Relaxed surfaces of Cu5Pt4 (I4/mmm)

Miller indices refer to the conventional cell with roughly a = 8.0 Å, c = 3.8 Å. A slab's termination, or an adsorbate's site, needn't be the most stable one. Unless it was free, the lattice is the bulk crystal's, which may come from another functional.

A (301) slab (20 Cu and 16 Pt atoms), relaxed in r2SCAN:
36
Lattice="7.9664 0 0 3.8918 6.9511 0 0 0 20.8341" pbc="T T F"
Cu 2.623 1.538 7.183
Pt 5.256 1.564 7.173
Pt 7.913 1.56 7.159
Pt 3.932 3.822 7.173
Cu 6.581 3.858 7.206
Cu 9.213 3.867 7.201
Pt 5.227 6.142 7.159
Cu 7.875 6.15 7.201
Cu 10.538 6.177 7.155
Cu 0.009 0.005 9.34
Pt 5.324 0.003 9.319
Pt 9.258 2.315 9.331
Cu 6.59 2.358 9.342
Pt 2.603 4.644 9.319
Cu 5.277 4.598 9.342
Cu 7.876 4.617 9.28
Pt 6.543 6.948 9.331
Cu 3.969 2.327 9.388
Cu 5.294 3.104 11.446
Cu 3.987 0.833 11.492
Pt 6.66 0.786 11.515
Cu 2.674 3.072 11.492
Pt 7.972 3.116 11.503
Pt 3.94 5.427 11.515
Pt 6.613 5.434 11.503
Cu 9.254 5.425 11.494
Cu 1.388 0.814 11.554
Cu 2.683 1.572 13.628
Cu 8.017 1.563 13.633
Cu 5.28 6.231 13.633
Pt 5.332 1.608 13.661
Pt 4.008 3.866 13.661
Cu 6.64 3.893 13.651
Pt 9.317 3.87 13.675
Pt 7.928 6.239 13.675
Cu 10.584 6.204 13.679

A (301) slab with H added as an adsorbate (20 Cu, 1 H and 16 Pt atoms), relaxed in r2SCAN with the first 18 atoms held:
37
Lattice="7.9664 0 0 3.8918 6.9511 0 0 0 20.8341" pbc="T T F"
Cu 2.623 1.538 5.933
Pt 5.256 1.564 5.923
Pt 7.913 1.56 5.909
Pt 3.932 3.822 5.923
Pt 5.227 6.142 5.909
Cu 10.538 6.177 5.905
Cu 6.581 3.858 5.956
Cu 9.213 3.867 5.951
Cu 7.875 6.15 5.951
Cu 7.876 4.617 8.03
Cu 0.009 0.005 8.09
Pt 5.324 0.003 8.069
Cu 3.969 2.327 8.138
Pt 9.258 2.315 8.081
Cu 6.59 2.358 8.092
Pt 2.603 4.644 8.069
Cu 5.277 4.598 8.092
Pt 6.543 6.948 8.081
Cu 3.996 0.836 10.239
Cu 2.682 3.078 10.239
Cu 5.288 3.1 10.213
Pt 7.967 3.112 10.247
Pt 6.607 5.431 10.247
Cu 9.252 5.424 10.23
Cu 1.392 0.816 10.3
Pt 6.652 0.785 10.271
Pt 3.935 5.421 10.271
Cu 2.707 1.587 12.354
Cu 8.053 1.57 12.374
Cu 6.684 3.918 12.411
Pt 9.338 3.877 12.401
Cu 10.602 6.215 12.424
Cu 5.304 6.26 12.374
Pt 7.944 6.254 12.401
Pt 5.392 1.613 12.47
Pt 4.042 3.917 12.47
H 4.756 2.788 13.614

A (301) slab with H added as an adsorbate (20 Cu, 1 H and 16 Pt atoms), relaxed in r2SCAN with the first 18 atoms held:
37
Lattice="7.9664 0 0 3.8918 6.9511 0 0 0 20.8341" pbc="T T F"
Cu 2.623 1.538 5.933
Pt 5.256 1.564 5.923
Pt 7.913 1.56 5.909
Pt 3.932 3.822 5.923
Pt 5.227 6.142 5.909
Cu 10.538 6.177 5.905
Cu 6.581 3.858 5.956
Cu 9.213 3.867 5.951
Cu 7.875 6.15 5.951
Cu 7.876 4.617 8.03
Cu 0.009 0.005 8.09
Pt 5.324 0.003 8.069
Cu 3.969 2.327 8.138
Pt 9.258 2.315 8.081
Cu 6.59 2.358 8.092
Pt 2.603 4.644 8.069
Cu 5.277 4.598 8.092
Pt 6.543 6.948 8.081
Cu 3.987 0.839 10.236
Cu 5.294 3.103 10.212
Pt 7.97 3.111 10.246
Pt 6.613 5.425 10.246
Cu 9.254 5.42 10.241
Cu 1.394 0.818 10.298
Pt 6.664 0.779 10.265
Cu 2.677 3.086 10.259
Pt 3.945 5.417 10.262
Cu 2.688 1.581 12.372
Pt 5.349 1.601 12.408
Cu 8.026 1.561 12.371
Cu 6.657 3.892 12.39
Pt 9.298 3.872 12.448
Cu 10.595 6.221 12.43
Cu 5.29 6.252 12.364
Pt 7.916 6.265 12.412
Pt 4.059 3.873 12.481
H 2.646 4.317 13.484

A (301) slab with H added as an adsorbate (20 Cu, 1 H and 16 Pt atoms), relaxed in r2SCAN with the first 18 atoms held:
37
Lattice="7.9664 0 0 3.8918 6.9511 0 0 0 20.8341" pbc="T T F"
Cu 2.623 1.538 5.933
Pt 5.256 1.564 5.923
Pt 7.913 1.56 5.909
Pt 3.932 3.822 5.923
Pt 5.227 6.142 5.909
Cu 10.538 6.177 5.905
Cu 6.581 3.858 5.956
Cu 9.213 3.867 5.951
Cu 7.875 6.15 5.951
Cu 7.876 4.617 8.03
Cu 0.009 0.005 8.09
Pt 5.324 0.003 8.069
Cu 3.969 2.327 8.138
Pt 9.258 2.315 8.081
Cu 6.59 2.358 8.092
Pt 2.603 4.644 8.069
Cu 5.277 4.598 8.092
Pt 6.543 6.948 8.081
Cu 2.673 3.065 10.241
Cu 5.292 3.105 10.197
Pt 7.964 3.122 10.243
Cu 1.382 0.816 10.29
Cu 3.984 0.83 10.253
Pt 6.655 0.787 10.261
Pt 3.942 5.432 10.272
Pt 6.62 5.443 10.251
Cu 9.25 5.437 10.253
Cu 2.659 1.587 12.414
Pt 5.334 1.609 12.411
Cu 8.001 1.58 12.367
Pt 3.993 3.856 12.405
Cu 6.628 3.88 12.393
Pt 9.31 3.881 12.408
Cu 5.234 6.237 12.383
Cu 10.568 6.208 12.422
Pt 7.918 6.21 12.522
H 2.726 0.005 13.308

A (301) slab with H added as an adsorbate (20 Cu, 1 H and 16 Pt atoms), relaxed in r2SCAN with the first 18 atoms held:
37
Lattice="7.9664 0 0 3.8918 6.9511 0 0 0 20.8341" pbc="T T F"
Cu 2.623 1.538 5.933
Pt 5.256 1.564 5.923
Pt 7.913 1.56 5.909
Pt 3.932 3.822 5.923
Pt 5.227 6.142 5.909
Cu 10.538 6.177 5.905
Cu 6.581 3.858 5.956
Cu 9.213 3.867 5.951
Cu 7.875 6.15 5.951
Cu 7.876 4.617 8.03
Cu 0.009 0.005 8.09
Pt 5.324 0.003 8.069
Cu 3.969 2.327 8.138
Pt 9.258 2.315 8.081
Cu 6.59 2.358 8.092
Pt 2.603 4.644 8.069
Cu 5.277 4.598 8.092
Pt 6.543 6.948 8.081
Cu 3.987 0.827 10.244
Cu 2.667 3.07 10.238
Cu 5.295 3.106 10.2
Pt 6.629 5.44 10.241
Cu 1.384 0.809 10.302
Pt 6.657 0.781 10.258
Pt 7.958 3.116 10.252
Pt 3.943 5.426 10.269
Cu 9.251 5.426 10.258
Cu 2.666 1.573 12.378
Pt 5.326 1.594 12.401
Cu 8.004 1.556 12.371
Pt 3.99 3.844 12.4
Cu 6.634 3.886 12.426
Pt 9.312 3.85 12.423
Cu 5.249 6.214 12.384
Cu 10.565 6.196 12.419
Pt 7.903 6.254 12.532
H 6.733 5.534 13.419

A (301) slab with S added as an adsorbate (20 Cu, 16 Pt and 1 S atoms), relaxed in r2SCAN with the first 18 atoms held:
37
Lattice="7.9664 0 0 3.8918 6.9511 0 0 0 20.8341" pbc="T T F"
Cu 2.623 1.538 5.933
Pt 5.256 1.564 5.923
Pt 7.913 1.56 5.909
Pt 3.932 3.822 5.923
Pt 5.227 6.142 5.909
Cu 10.538 6.177 5.905
Cu 6.581 3.858 5.956
Cu 9.213 3.867 5.951
Cu 7.875 6.15 5.951
Cu 7.876 4.617 8.03
Cu 0.009 0.005 8.09
Pt 5.324 0.003 8.069
Cu 3.969 2.327 8.138
Pt 9.258 2.315 8.081
Cu 6.59 2.358 8.092
Pt 2.603 4.644 8.069
Cu 5.277 4.598 8.092
Pt 6.543 6.948 8.081
Cu 3.99 0.852 10.225
Cu 5.297 3.112 10.209
Pt 7.983 3.118 10.25
Pt 6.622 5.42 10.241
Cu 9.261 5.419 10.247
Cu 1.393 0.819 10.29
Pt 6.674 0.77 10.26
Cu 2.685 3.088 10.272
Pt 3.945 5.394 10.277
Cu 5.323 6.296 12.349
Cu 2.696 1.59 12.353
Cu 8.031 1.582 12.363
Pt 5.366 1.652 12.381
Cu 6.677 3.92 12.413
Pt 7.921 6.309 12.396
Pt 9.249 3.845 12.477
Cu 10.631 6.341 12.459
Pt 4.135 3.914 12.56
S 10.616 4.773 14.025

A (301) slab with S added as an adsorbate (20 Cu, 16 Pt and 1 S atoms), relaxed in r2SCAN with the first 18 atoms held:
37
Lattice="7.9664 0 0 3.8918 6.9511 0 0 0 20.8341" pbc="T T F"
Cu 2.623 1.538 5.933
Pt 5.256 1.564 5.923
Pt 7.913 1.56 5.909
Pt 3.932 3.822 5.923
Pt 5.227 6.142 5.909
Cu 10.538 6.177 5.905
Cu 6.581 3.858 5.956
Cu 9.213 3.867 5.951
Cu 7.875 6.15 5.951
Cu 7.876 4.617 8.03
Cu 0.009 0.005 8.09
Pt 5.324 0.003 8.069
Cu 3.969 2.327 8.138
Pt 9.258 2.315 8.081
Cu 6.59 2.358 8.092
Pt 2.603 4.644 8.069
Cu 5.277 4.598 8.092
Pt 6.543 6.948 8.081
Cu 3.992 0.828 10.244
Cu 2.673 3.079 10.244
Cu 5.3 3.107 10.192
Cu 1.398 0.819 10.294
Pt 6.668 0.787 10.259
Pt 7.989 3.132 10.258
Pt 3.944 5.434 10.259
Pt 6.635 5.441 10.258
Cu 9.26 5.428 10.255
Cu 8.006 1.531 12.364
Cu 2.655 1.557 12.37
Pt 5.321 1.613 12.39
Pt 4.007 3.855 12.39
Cu 6.597 3.868 12.382
Cu 5.247 6.238 12.364
Cu 10.655 6.246 12.446
Pt 9.266 3.765 12.521
Pt 7.812 6.246 12.521
S 9.309 5.456 14.03
